Relaxed structures from a DFT study of an O vacancy in amorphous In-Zn oxide (In:Zn = 1:2)

They can include metastable forms and reference structures, such as a clean host or a free molecule. Learned potentials proposed many of the starting structures, and made any amorphous part.

A periodic cell (In24O83Zn48, charge +2), relaxed in r2SCAN:
155
Lattice="12.459 0 0 0 12.459 0 0 0 12.459" pbc="T T T"
Zn 3.53 6.755 0.013
In 12.27 6.824 0.075
In 5.475 3.602 0.226
Zn 1.839 4.199 0.231
O 8.056 12.101 0.219
Zn 2.72 1.67 0.319
Zn 11.871 1.774 0.276
Zn 1.529 10.939 0.339
Zn 8.496 2.251 0.413
O 10.39 3.132 0.565
Zn 4.714 9.573 0.742
Zn 8.114 9.046 0.828
O 8.187 6.982 0.853
Zn 11.531 9.488 0.925
O 7.441 3.798 1.065
In 9.233 5.113 1.125
In 9.957 12.062 1.118
O 5.124 11.439 1.219
O 12.169 11.308 1.283
Zn 6.634 0.252 1.432
O 11.287 5.614 1.42
O 2.822 9.946 1.439
O 9.64 9.992 1.536
In 6.113 6.812 1.567
O 6.325 8.888 1.72
O 0.271 8.137 1.777
O 3.802 6.946 1.967
O 9.107 1.327 2.126
O 12.182 1.508 2.186
O 1.764 4.36 2.219
Zn 2.224 8.272 2.247
O 2.957 1.191 2.255
O 4.989 3.714 2.396
In 3.568 11.602 2.633
Zn 3.582 5.073 2.69
In 10.521 2.831 2.849
Zn 0.015 5.178 2.846
Zn 7 4.108 2.998
In 1.43 2.489 3.246
O 9.137 4.532 3.16
In 0.044 12.029 3.214
O 6.487 0.69 3.37
O 6.828 6.092 3.391
Zn 9.371 10.007 3.436
Zn 11.675 8.166 3.529
Zn 6.276 9.353 3.566
O 10.159 11.862 3.733
Zn 8.723 6.41 3.941
In 4.958 2.203 3.95
O 12.115 3.627 4.038
O 9.686 8.109 4.122
O 12.019 10.029 4.126
O 4.752 10.592 4.094
O 2.011 11.416 4.053
In 8.514 0.691 4.173
O 2.206 8.327 4.223
O 12.429 6.517 4.326
O 7.703 10.287 4.494
O 3.7 5.553 4.607
O 0.635 1.035 4.686
O 2.967 2.672 4.736
Zn 1.959 6.476 4.747
O 6.571 3.431 4.849
O 9.751 2.28 4.907
Zn 5.533 6.222 4.87
Zn 3.857 8.999 4.89
O 5.608 8.17 4.998
Zn 1.263 9.868 5.066
Zn 2.508 0.519 5.272
Zn 11.019 11.123 5.4
In 6.073 11.681 5.388
Zn 8.509 3.703 5.516
O 4.647 0.806 5.596
Zn 8.644 9.004 5.74
O 9.137 5.621 5.754
In 11.736 2.097 5.864
Zn 3.19 4.212 5.948
In 11.248 5.78 5.879
O 7.813 0.228 6.136
O 1.73 5.613 6.566
O 11.425 0.035 6.72
O 9.995 10.064 6.653
Zn 5.941 4.032 6.761
O 6.079 6.012 6.797
O 11.465 3.981 6.888
O 3.486 8.576 6.893
O 0.838 9.515 6.912
In 5.638 8.29 7.128
O 2.604 12.244 7.126
O 7.805 8.185 7.245
O 5.424 10.618 7.151
O 11.744 7.137 7.422
In 1.607 7.6 7.418
Zn 7.668 1.596 7.543
O 0.804 2.147 7.477
O 4.225 3.471 7.457
O 7.701 3.553 7.46
Zn 0.934 4.105 7.537
Zn 3.344 10.466 7.485
Zn 0.715 0.118 7.625
In 4.122 1.338 7.614
In 8.075 6.1 7.596
Zn 11.468 9.149 7.556
In 9.743 11.749 7.963
Zn 10.292 3.269 8.307
O 9.46 1.348 8.428
O 6.054 1.032 8.585
Zn 6.275 11.526 8.644
O 9.534 5.027 8.73
Zn 10.997 6.374 9.115
Zn 7.979 9.007 9.093
O 8.115 11 9.129
O 5.849 8.541 9.197
O 11.144 10.559 9.159
O 1.695 4.166 9.338
O 1.314 7.69 9.432
O 9.717 7.911 9.418
O 3.22 1.675 9.502
O 3.075 10.491 9.468
O 0.755 0.211 9.598
In 0.879 2.296 9.798
In 3.831 3.773 9.768
O 7.333 6.237 9.759
O 3.718 5.855 9.94
O 11.263 2.816 9.981
Zn 2.645 12.313 10.039
In 7.917 4.213 10.065
Zn 1.666 9.373 10.117
Zn 1.644 5.94 10.185
Zn 4.702 9.72 10.249
Zn 9.895 1.399 10.373
O 5.886 3.598 10.412
In 5.446 6.821 10.401
Zn 10.892 9.168 10.401
Zn 6.365 1.63 10.465
O 5.704 11.365 10.599
Zn 11.996 11.632 10.641
O 11.979 5.765 10.679
O 8.246 2.269 10.903
In 8.835 7.18 11.222
Zn 7.61 11.043 11.15
Zn 11.01 4.194 11.335
O 7.889 9.098 11.323
O 0.466 10.062 11.413
O 9.254 5.133 11.479
O 10.844 0.345 11.722
O 4.402 8.391 11.683
O 0.993 2.525 11.978
O 3.496 3.359 12.021
O 10.763 8.217 12.028
O 2.733 12.324 12.005
Zn 4.7 12.317 11.978
O 1.763 6.089 12.207
O 5.796 1.457 12.381
O 5.379 5.808 12.372

A periodic cell (In24O83Zn48, charge +2), relaxed in HSE06:
155
Lattice="12.459 0 0 0 12.459 0 0 0 12.459" pbc="T T T"
Zn 3.535 6.738 0.003
In 12.264 6.818 0.097
In 5.467 3.592 0.228
Zn 1.841 4.197 0.237
O 8.053 12.077 0.22
Zn 2.691 1.654 0.296
Zn 11.867 1.775 0.279
Zn 1.533 10.937 0.329
Zn 8.504 2.276 0.418
O 10.394 3.146 0.573
Zn 8.104 9.052 0.847
Zn 4.706 9.561 0.754
O 8.193 6.983 0.875
O 7.438 3.818 1.046
Zn 11.524 9.483 0.957
In 9.242 5.122 1.141
In 9.949 12.058 1.102
O 5.108 11.438 1.222
O 12.166 11.306 1.282
Zn 6.626 0.242 1.422
O 11.286 5.617 1.437
O 2.816 9.943 1.443
O 9.634 10.004 1.546
In 6.115 6.811 1.559
O 6.313 8.876 1.734
O 0.266 8.128 1.791
O 3.8 6.927 1.956
O 9.116 1.316 2.109
O 2.868 1.136 2.218
O 12.167 1.492 2.183
O 1.761 4.337 2.224
Zn 2.225 8.264 2.249
O 4.987 3.68 2.39
In 3.555 11.593 2.629
Zn 3.583 5.05 2.689
In 10.521 2.814 2.841
Zn 0.01 5.159 2.863
Zn 6.99 4.12 2.976
In 1.427 2.463 3.23
O 9.133 4.52 3.16
In 0.048 12.024 3.202
O 6.498 0.706 3.358
O 6.818 6.099 3.379
Zn 9.378 10.013 3.449
Zn 11.673 8.155 3.549
Zn 6.268 9.349 3.58
O 10.149 11.869 3.742
Zn 8.712 6.414 3.944
In 4.994 2.207 3.976
O 12.12 3.589 4.019
O 9.685 8.112 4.13
O 12.003 10.043 4.124
O 4.747 10.599 4.096
O 2.01 11.413 4.05
In 8.516 0.693 4.158
O 2.212 8.316 4.225
O 12.415 6.496 4.349
O 7.698 10.275 4.501
O 3.697 5.537 4.602
O 0.623 1.024 4.676
O 2.981 2.643 4.705
O 6.561 3.451 4.826
Zn 1.959 6.471 4.759
O 9.757 2.271 4.882
Zn 5.529 6.218 4.873
Zn 3.859 9 4.9
O 5.605 8.163 5.012
Zn 1.249 9.855 5.045
Zn 2.511 0.523 5.26
Zn 11.01 11.154 5.406
In 6.071 11.679 5.384
Zn 8.522 3.71 5.479
O 4.668 0.811 5.599
In 11.741 2.109 5.842
O 9.136 5.64 5.757
Zn 8.646 9.015 5.759
Zn 3.197 4.19 5.931
In 11.228 5.805 5.905
O 7.79 0.237 6.091
O 1.744 5.63 6.579
O 11.427 0.055 6.727
O 10.005 10.076 6.662
Zn 5.966 4.021 6.763
O 6.085 6.003 6.803
O 11.437 3.988 6.873
O 3.498 8.591 6.895
O 0.835 9.475 6.889
In 5.645 8.292 7.128
O 5.442 10.622 7.147
O 2.619 12.268 7.122
O 7.806 8.165 7.254
O 4.24 3.465 7.439
O 7.743 3.525 7.384
O 11.726 7.124 7.445
In 1.633 7.605 7.421
Zn 7.683 1.576 7.524
O 0.79 2.183 7.455
Zn 0.906 4.136 7.543
Zn 11.476 9.138 7.545
Zn 3.376 10.488 7.493
Zn 0.726 0.166 7.613
In 4.144 1.346 7.609
In 8.061 6.084 7.598
In 9.782 11.733 7.995
Zn 10.249 3.272 8.291
O 9.457 1.314 8.439
O 6.066 1.033 8.578
Zn 6.301 11.531 8.643
O 9.488 5.023 8.753
Zn 10.967 6.37 9.134
Zn 7.982 8.989 9.1
O 8.133 10.983 9.125
O 5.835 8.524 9.188
O 11.162 10.554 9.168
O 1.693 4.171 9.338
O 1.351 7.691 9.42
O 3.241 1.689 9.482
O 9.72 7.918 9.46
O 3.081 10.5 9.461
O 0.751 0.252 9.589
In 0.858 2.322 9.788
In 3.825 3.769 9.78
O 7.329 6.254 9.79
O 11.251 2.838 9.964
O 3.727 5.837 9.978
Zn 2.639 12.33 10.018
In 7.911 4.257 10.143
Zn 1.675 9.377 10.107
Zn 1.637 5.945 10.199
Zn 4.705 9.716 10.244
Zn 9.895 1.421 10.375
O 5.887 3.611 10.411
In 5.443 6.823 10.406
Zn 10.926 9.159 10.416
Zn 6.376 1.654 10.454
O 5.706 11.358 10.589
Zn 12.012 11.651 10.633
O 11.976 5.782 10.693
O 8.254 2.304 10.906
Zn 7.603 11.029 11.145
Zn 11.008 4.204 11.331
In 8.843 7.204 11.256
O 7.876 9.088 11.345
O 0.474 10.075 11.393
O 9.267 5.167 11.507
O 10.838 0.349 11.72
O 4.407 8.386 11.68
O 0.978 2.535 11.96
O 3.495 3.35 12.025
O 10.779 8.218 12.049
O 2.743 12.315 11.975
Zn 4.71 12.312 11.976
O 1.751 6.09 12.218
O 5.802 1.46 12.367
O 5.393 5.803 12.378

A periodic cell (In24O83Zn48, charge +2), relaxed in r2SCAN:
155
Lattice="12.459 0 0 0 12.459 0 0 0 12.459" pbc="T T T"
In 12.256 6.801 0.083
Zn 11.877 1.755 0.243
In 5.482 3.585 0.212
Zn 1.832 4.186 0.226
O 8.057 12.063 0.214
Zn 2.72 1.654 0.31
Zn 1.538 10.922 0.328
Zn 8.492 2.22 0.389
O 10.393 3.119 0.555
Zn 4.728 9.56 0.733
O 8.194 6.948 0.843
Zn 8.143 9.014 0.809
Zn 11.543 9.469 0.908
O 7.444 3.765 1.068
In 9.222 5.069 1.103
In 9.965 12.038 1.092
O 5.135 11.422 1.219
O 12.176 11.29 1.269
Zn 6.644 0.237 1.43
O 11.253 5.617 1.444
O 2.832 9.932 1.43
O 9.655 9.972 1.529
In 6.112 6.814 1.551
O 6.349 8.883 1.713
O 0.28 8.119 1.771
O 3.81 6.93 1.946
O 9.114 1.297 2.105
O 2.955 1.172 2.242
O 12.205 1.481 2.153
O 1.765 4.355 2.214
Zn 2.236 8.253 2.231
O 4.997 3.695 2.411
In 3.574 11.589 2.623
Zn 3.582 5.064 2.68
In 10.549 2.786 2.806
Zn 0.009 5.163 2.846
Zn 6.956 4.108 2.97
In 1.447 2.475 3.228
O 9.124 4.491 3.181
In 0.06 12.012 3.196
O 6.502 0.692 3.37
O 6.832 6.083 3.375
Zn 9.391 10.005 3.428
Zn 11.689 8.155 3.518
Zn 6.293 9.368 3.553
O 10.182 11.852 3.729
Zn 8.718 6.442 3.903
In 4.978 2.193 3.967
O 12.123 3.596 4.006
O 2.024 11.403 4.046
O 9.694 8.112 4.114
O 12.035 10.014 4.119
O 4.765 10.594 4.091
In 8.528 0.662 4.169
O 2.221 8.316 4.21
O 12.434 6.504 4.323
O 7.72 10.307 4.488
O 3.711 5.548 4.595
O 0.649 1.023 4.667
O 2.982 2.667 4.725
Zn 1.967 6.469 4.74
O 9.774 2.252 4.875
O 6.621 3.436 4.892
Zn 5.54 6.225 4.862
Zn 3.873 8.993 4.877
O 5.631 8.173 4.98
Zn 1.28 9.856 5.058
Zn 8.59 3.781 5.21
Zn 2.517 0.511 5.264
Zn 11.045 11.116 5.394
In 6.081 11.681 5.396
O 4.656 0.805 5.597
O 9.143 5.622 5.722
Zn 8.65 9.012 5.736
In 11.754 2.089 5.846
Zn 3.21 4.209 5.941
In 11.255 5.799 5.894
O 7.814 0.252 6.145
O 1.747 5.614 6.559
O 10.005 10.068 6.644
O 11.438 0.032 6.709
Zn 5.97 4.033 6.797
O 6.088 6.013 6.776
O 11.491 3.977 6.853
O 3.5 8.566 6.877
O 0.865 9.531 6.913
In 5.653 8.282 7.116
O 5.433 10.606 7.144
O 2.617 12.239 7.119
O 7.818 8.173 7.232
O 11.769 7.166 7.408
In 1.621 7.601 7.41
Zn 7.67 1.642 7.538
O 0.819 2.141 7.463
O 4.227 3.467 7.454
Zn 0.954 4.098 7.519
Zn 3.347 10.455 7.477
Zn 0.726 0.108 7.613
In 4.124 1.337 7.618
In 8.088 6.081 7.582
Zn 11.491 9.176 7.561
O 7.609 3.595 7.749
In 9.737 11.757 7.944
Zn 10.314 3.289 8.284
O 9.473 1.361 8.396
O 6.051 1.016 8.578
Zn 6.283 11.518 8.639
O 9.603 5.066 8.68
Zn 11.026 6.397 9.104
Zn 7.99 8.994 9.082
O 8.122 10.99 9.121
O 5.856 8.528 9.186
O 11.135 10.552 9.151
O 1.697 4.163 9.33
O 1.321 7.678 9.423
O 9.719 7.906 9.414
O 3.213 1.668 9.503
O 3.08 10.475 9.46
O 0.761 0.198 9.585
O 7.336 6.211 9.734
In 0.889 2.285 9.781
In 3.826 3.766 9.778
O 11.271 2.802 9.959
In 7.883 4.154 9.961
O 3.715 5.85 9.976
Zn 2.65 12.298 10.031
Zn 1.667 9.36 10.113
Zn 1.633 5.931 10.188
Zn 4.707 9.703 10.24
Zn 9.895 1.392 10.344
O 5.859 3.568 10.439
In 5.462 6.808 10.392
Zn 10.869 9.166 10.404
Zn 6.357 1.603 10.462
O 5.707 11.348 10.594
Zn 12.001 11.62 10.623
O 11.974 5.76 10.681
O 8.24 2.235 10.89
Zn 7.61 11.013 11.142
In 8.828 7.128 11.194
Zn 10.982 4.184 11.29
O 7.895 9.065 11.31
O 9.216 5.075 11.443
O 0.466 10.052 11.404
O 10.842 0.334 11.698
O 4.418 8.374 11.678
O 0.998 2.513 11.96
O 3.493 3.348 12.038
O 10.759 8.199 12.023
O 2.741 12.307 11.997
Zn 4.707 12.299 11.978
O 1.753 6.077 12.211
O 5.803 1.436 12.389
O 5.392 5.791 12.366
Zn 3.535 6.726 12.443

A periodic cell (In24O83Zn48, charge +2), relaxed in HSE06:
155
Lattice="12.459 0 0 0 12.459 0 0 0 12.459" pbc="T T T"
In 12.247 6.798 0.096
Zn 11.873 1.757 0.243
In 5.479 3.576 0.215
Zn 1.831 4.185 0.234
O 8.054 12.053 0.214
Zn 2.696 1.639 0.288
Zn 1.546 10.923 0.323
Zn 8.495 2.236 0.385
O 10.391 3.124 0.556
Zn 4.725 9.545 0.75
O 8.2 6.937 0.847
Zn 8.15 9.002 0.818
Zn 11.541 9.469 0.928
O 7.44 3.772 1.058
In 9.226 5.063 1.097
In 9.957 12.037 1.077
O 5.125 11.418 1.231
O 12.173 11.29 1.27
Zn 6.637 0.231 1.428
O 11.252 5.605 1.438
O 2.83 9.93 1.437
In 6.114 6.811 1.543
O 9.649 9.986 1.535
O 6.348 8.867 1.725
O 0.272 8.11 1.78
O 3.809 6.911 1.934
O 9.123 1.285 2.093
O 12.191 1.468 2.148
O 2.866 1.118 2.205
O 1.763 4.335 2.221
Zn 2.235 8.246 2.233
O 5.003 3.666 2.418
In 3.564 11.584 2.624
Zn 3.585 5.041 2.68
In 10.549 2.766 2.793
Zn 12.456 5.146 2.854
Zn 6.951 4.121 2.955
In 1.445 2.452 3.213
O 9.127 4.488 3.167
In 0.067 12.011 3.185
O 6.516 0.715 3.366
O 6.827 6.089 3.363
Zn 9.393 10.018 3.435
Zn 11.688 8.15 3.535
Zn 6.287 9.373 3.564
O 10.17 11.862 3.742
Zn 8.711 6.449 3.9
In 5.027 2.206 4.01
O 12.122 3.562 3.981
O 2.024 11.405 4.046
O 9.69 8.12 4.118
O 12.022 10.031 4.117
O 4.763 10.606 4.097
In 8.529 0.669 4.164
O 2.226 8.308 4.213
O 12.417 6.486 4.338
O 7.714 10.304 4.495
O 3.711 5.535 4.59
O 0.639 1.016 4.658
O 2.999 2.639 4.696
Zn 1.966 6.463 4.747
O 9.779 2.251 4.858
O 6.63 3.456 4.896
Zn 5.538 6.225 4.863
Zn 3.876 8.995 4.883
O 5.628 8.17 4.99
Zn 1.268 9.848 5.039
Zn 8.608 3.795 5.166
Zn 2.523 0.52 5.254
Zn 11.038 11.148 5.398
In 6.082 11.683 5.4
O 4.683 0.814 5.61
O 9.143 5.63 5.722
In 11.759 2.099 5.825
Zn 8.653 9.032 5.751
Zn 3.219 4.19 5.922
In 11.239 5.818 5.913
O 7.791 0.273 6.113
O 1.759 5.63 6.567
O 11.442 0.052 6.716
O 10.016 10.084 6.652
Zn 5.988 4.04 6.825
O 11.478 3.984 6.83
O 6.102 6.015 6.778
O 3.511 8.58 6.877
O 0.869 9.503 6.894
In 5.658 8.286 7.114
O 5.451 10.608 7.144
O 2.633 12.263 7.116
O 7.819 8.168 7.236
O 0.806 2.172 7.447
O 4.234 3.464 7.439
O 11.761 7.161 7.418
In 1.643 7.609 7.408
Zn 7.679 1.624 7.547
Zn 0.938 4.125 7.525
Zn 11.503 9.174 7.548
Zn 3.373 10.474 7.486
Zn 0.738 0.152 7.604
In 4.141 1.348 7.619
In 8.084 6.085 7.582
O 7.607 3.58 7.791
In 9.773 11.744 7.973
Zn 10.304 3.298 8.273
O 9.476 1.332 8.402
O 6.05 1.009 8.582
Zn 6.303 11.518 8.645
O 9.587 5.077 8.671
Zn 11.011 6.401 9.111
Zn 7.986 8.984 9.089
O 8.139 10.979 9.119
O 5.842 8.506 9.178
O 11.147 10.545 9.163
O 1.694 4.167 9.333
O 1.357 7.676 9.407
O 9.712 7.905 9.442
O 3.22 1.683 9.488
O 3.08 10.479 9.455
O 0.757 0.231 9.578
O 7.329 6.211 9.744
In 0.875 2.305 9.774
In 3.816 3.76 9.799
O 11.264 2.819 9.946
In 7.867 4.163 9.965
O 3.725 5.832 10.012
Zn 2.642 12.309 10.015
Zn 1.664 9.362 10.102
Zn 1.628 5.937 10.199
Zn 4.703 9.69 10.235
Zn 9.892 1.411 10.346
O 5.848 3.574 10.446
In 5.461 6.802 10.397
Zn 10.865 9.161 10.418
Zn 6.359 1.619 10.461
O 5.708 11.329 10.593
Zn 12.016 11.632 10.62
O 11.966 5.778 10.691
O 8.239 2.256 10.884
Zn 7.603 10.995 11.145
In 8.821 7.124 11.203
Zn 10.972 4.198 11.278
O 7.898 9.049 11.322
O 9.206 5.08 11.441
O 0.477 10.064 11.394
O 10.837 0.335 11.697
O 4.429 8.366 11.68
O 0.986 2.52 11.943
O 10.767 8.2 12.04
O 2.754 12.297 11.97
Zn 4.718 12.285 11.983
O 3.493 3.343 12.05
O 1.74 6.079 12.219
O 5.801 1.435 12.384
O 5.407 5.784 12.373
Zn 3.54 6.707 12.434

A periodic cell (In24O83Zn48, charge +2), relaxed in r2SCAN:
155
Lattice="12.459 0 0 0 12.459 0 0 0 12.459" pbc="T T T"
In 12.283 6.818 0.053
In 5.497 3.671 0.168
Zn 1.812 4.169 0.232
O 8.038 12.177 0.15
Zn 11.912 1.767 0.27
Zn 1.539 10.992 0.342
Zn 8.52 2.204 0.412
Zn 3.343 1.656 0.499
O 10.361 3.095 0.62
Zn 4.721 9.506 0.735
O 8.211 6.942 0.848
Zn 8.129 9.006 0.83
Zn 11.548 9.492 0.907
O 7.452 3.765 1.018
In 9.274 5.062 1.102
In 9.949 12.048 1.05
O 5.152 11.374 1.187
O 12.152 11.317 1.265
Zn 6.608 0.238 1.4
O 11.31 5.608 1.407
O 2.826 9.945 1.411
O 9.631 10.003 1.514
In 6.131 6.793 1.563
O 6.344 8.861 1.718
O 0.279 8.138 1.757
O 3.819 6.966 1.933
O 9.139 1.264 2.128
O 12.312 1.503 2.142
O 1.787 4.349 2.218
Zn 2.226 8.267 2.219
O 4.987 3.737 2.327
O 3.27 1.208 2.417
In 3.62 11.539 2.643
Zn 3.593 5.094 2.661
In 10.543 2.793 2.827
Zn 0.025 5.159 2.831
Zn 6.987 4.08 2.953
O 9.13 4.497 3.151
In 0.031 12.016 3.204
O 6.495 0.651 3.333
In 1.454 2.503 3.271
O 6.836 6.066 3.376
Zn 9.41 10.008 3.427
Zn 11.688 8.149 3.502
Zn 6.313 9.319 3.566
O 10.2 11.847 3.761
In 4.9 2.154 3.854
Zn 8.732 6.401 3.895
O 12.119 3.603 4.011
O 2.018 11.406 4.011
O 9.703 8.097 4.09
O 12.034 10.006 4.111
O 4.776 10.541 4.092
In 8.52 0.65 4.152
O 2.219 8.318 4.196
O 12.434 6.502 4.306
O 7.73 10.27 4.479
O 3.711 5.562 4.579
O 0.644 1.019 4.67
Zn 1.961 6.468 4.721
O 2.958 2.697 4.755
O 6.545 3.381 4.775
O 9.768 2.242 4.868
Zn 5.549 6.194 4.858
Zn 3.871 8.953 4.884
O 5.629 8.14 4.988
Zn 1.282 9.857 5.042
Zn 2.513 0.491 5.253
Zn 8.527 3.699 5.401
Zn 11.056 11.096 5.413
In 6.069 11.671 5.364
O 4.626 0.783 5.556
O 9.131 5.63 5.713
Zn 8.664 8.981 5.722
In 11.733 2.079 5.848
Zn 3.222 4.233 5.943
In 11.23 5.801 5.858
O 7.8 0.201 6.105
O 1.757 5.628 6.539
O 10.011 10.037 6.649
O 11.447 0.02 6.725
Zn 5.978 3.973 6.676
O 11.44 3.985 6.84
O 6.067 5.97 6.787
O 3.502 8.586 6.889
O 0.852 9.507 6.888
In 5.653 8.287 7.108
O 5.431 10.609 7.135
O 2.6 12.239 7.115
O 7.814 8.153 7.222
O 7.77 3.514 7.326
O 0.796 2.16 7.442
O 4.266 3.463 7.432
O 11.758 7.126 7.415
In 1.624 7.598 7.407
Zn 7.649 1.572 7.503
Zn 0.91 4.126 7.466
Zn 11.49 9.131 7.548
Zn 3.351 10.474 7.498
Zn 0.731 0.132 7.635
In 4.125 1.33 7.58
In 8.051 6.059 7.561
In 9.756 11.725 7.951
Zn 10.173 3.273 8.196
O 9.412 1.298 8.4
O 6.049 1.022 8.57
Zn 6.312 11.521 8.606
O 9.494 5.039 8.703
Zn 10.978 6.351 9.096
Zn 7.998 8.97 9.071
O 11.176 10.56 9.148
O 8.133 10.959 9.108
O 1.708 4.194 9.249
O 5.864 8.522 9.174
O 1.388 7.715 9.421
O 9.731 7.914 9.413
O 3.25 1.696 9.471
O 3.082 10.562 9.493
O 0.761 0.279 9.616
In 0.786 2.375 9.729
In 3.825 3.773 9.708
O 11.153 2.843 9.841
O 7.356 6.227 9.794
O 3.726 5.838 9.964
In 7.971 4.223 10.142
Zn 1.686 9.397 10.116
Zn 2.639 12.397 10.097
Zn 1.634 5.938 10.173
Zn 4.697 9.697 10.197
Zn 9.872 1.417 10.333
O 5.89 3.611 10.407
In 5.46 6.811 10.38
Zn 10.904 9.17 10.384
Zn 6.31 1.634 10.461
O 5.749 11.318 10.55
O 12.014 5.805 10.629
Zn 12.009 11.652 10.621
O 8.2 2.243 10.906
Zn 7.647 11.019 11.125
In 8.875 7.165 11.225
Zn 11.207 4.132 11.338
O 7.915 9.085 11.331
O 0.5 10.109 11.409
O 9.378 5.123 11.466
O 4.406 8.384 11.644
O 10.854 0.376 11.692
O 0.577 2.981 11.79
Zn 4.708 12.137 11.911
O 3.465 3.348 12.036
O 10.787 8.23 12.016
O 2.747 12.427 12.084
O 1.771 6.088 12.201
O 5.59 1.439 12.383
O 5.396 5.828 12.354
Zn 3.529 6.751 12.436

A periodic cell (In24O83Zn48, charge +2), relaxed in HSE06:
155
Lattice="12.459 0 0 0 12.459 0 0 0 12.459" pbc="T T T"
In 12.274 6.816 0.067
O 8.04 12.17 0.138
In 5.486 3.672 0.163
Zn 1.803 4.163 0.225
Zn 11.903 1.781 0.273
Zn 1.551 10.994 0.339
Zn 8.519 2.221 0.417
Zn 3.378 1.638 0.512
O 10.353 3.107 0.642
Zn 4.712 9.485 0.747
O 8.214 6.937 0.871
Zn 8.123 9.005 0.852
Zn 11.547 9.494 0.928
O 7.444 3.782 1.005
In 9.944 12.044 1.022
In 9.277 5.063 1.122
O 5.146 11.359 1.186
O 12.145 11.323 1.267
Zn 6.604 0.22 1.391
O 11.304 5.614 1.415
O 2.826 9.946 1.423
O 9.625 10.02 1.518
In 6.131 6.786 1.558
O 6.333 8.842 1.732
O 0.272 8.132 1.766
O 3.811 6.955 1.927
O 9.155 1.246 2.112
O 12.327 1.498 2.136
O 1.778 4.328 2.219
Zn 2.221 8.266 2.226
O 4.979 3.718 2.313
O 3.29 1.185 2.43
In 3.625 11.528 2.646
Zn 3.587 5.078 2.659
In 10.546 2.773 2.822
Zn 0.016 5.148 2.838
Zn 6.964 4.086 2.939
O 9.122 4.483 3.16
In 0.025 12.016 3.198
O 6.508 0.655 3.315
In 1.445 2.497 3.276
O 6.825 6.07 3.368
Zn 9.42 10.016 3.433
Zn 11.687 8.141 3.518
Zn 6.308 9.306 3.581
In 4.903 2.142 3.844
O 10.199 11.853 3.775
Zn 8.721 6.408 3.895
O 12.115 3.579 3.995
O 2.014 11.413 3.999
In 8.522 0.648 4.132
O 9.702 8.102 4.091
O 12.021 10.019 4.111
O 4.775 10.539 4.096
O 2.223 8.309 4.203
O 12.425 6.484 4.324
O 7.729 10.253 4.477
O 3.708 5.549 4.574
O 0.625 1.014 4.664
O 2.956 2.679 4.744
Zn 1.96 6.462 4.734
O 9.778 2.227 4.84
O 6.525 3.379 4.752
Zn 5.547 6.184 4.867
Zn 3.873 8.949 4.896
O 5.625 8.128 5.007
Zn 1.271 9.851 5.02
Zn 2.513 0.499 5.24
Zn 8.543 3.709 5.342
Zn 11.05 11.122 5.423
In 6.067 11.671 5.353
O 4.64 0.783 5.545
O 9.134 5.653 5.712
Zn 8.668 8.995 5.736
In 11.727 2.081 5.842
Zn 3.245 4.217 5.937
In 11.216 5.817 5.873
O 7.785 0.197 6.051
O 1.773 5.643 6.556
O 11.457 0.03 6.74
Zn 6.028 3.946 6.672
O 10.026 10.041 6.661
O 11.409 3.991 6.826
O 6.09 5.945 6.789
O 3.514 8.604 6.895
O 0.857 9.47 6.866
In 5.657 8.306 7.108
O 5.447 10.617 7.13
O 2.615 12.265 7.108
O 7.808 8.148 7.226
O 7.848 3.465 7.254
O 0.766 2.191 7.436
O 4.299 3.453 7.414
O 11.742 7.11 7.43
In 1.655 7.604 7.412
Zn 7.682 1.534 7.472
Zn 0.885 4.155 7.466
Zn 11.506 9.114 7.53
Zn 3.373 10.499 7.512
Zn 0.75 0.174 7.633
In 4.167 1.33 7.565
In 8.046 6.067 7.552
In 9.8 11.695 7.99
Zn 10.091 3.291 8.162
O 9.413 1.244 8.411
O 6.083 1.018 8.552
Zn 6.341 11.522 8.605
O 9.435 5.055 8.723
Zn 10.947 6.352 9.108
Zn 7.988 8.949 9.085
O 8.152 10.934 9.108
O 5.843 8.501 9.165
O 11.206 10.552 9.165
O 1.701 4.182 9.25
O 1.428 7.716 9.412
O 9.72 7.916 9.449
O 3.345 1.686 9.457
O 3.081 10.577 9.495
O 0.765 0.336 9.621
In 0.705 2.414 9.712
In 3.816 3.755 9.706
O 11.099 2.886 9.814
O 7.343 6.248 9.842
O 3.73 5.807 9.98
Zn 1.69 9.403 10.111
Zn 2.64 12.433 10.093
In 7.958 4.266 10.208
Zn 1.627 5.938 10.179
Zn 4.693 9.692 10.192
Zn 9.855 1.439 10.331
Zn 6.308 1.661 10.441
O 5.886 3.628 10.413
In 5.442 6.806 10.383
Zn 10.912 9.162 10.395
O 5.749 11.305 10.538
O 12.008 5.83 10.635
Zn 12.033 11.671 10.618
O 8.196 2.279 10.909
Zn 7.639 11.004 11.119
Zn 11.197 4.154 11.332
In 8.871 7.181 11.256
O 7.908 9.078 11.358
O 0.513 10.127 11.403
O 9.382 5.149 11.493
O 4.401 8.377 11.639
O 10.852 0.388 11.685
O 0.535 3.008 11.77
Zn 4.726 12.129 11.909
O 3.458 3.338 12.049
O 10.799 8.234 12.033
O 2.765 12.424 12.077
O 1.755 6.089 12.207
O 5.586 1.441 12.375
O 5.397 5.826 12.363
Zn 3.525 6.738 12.437
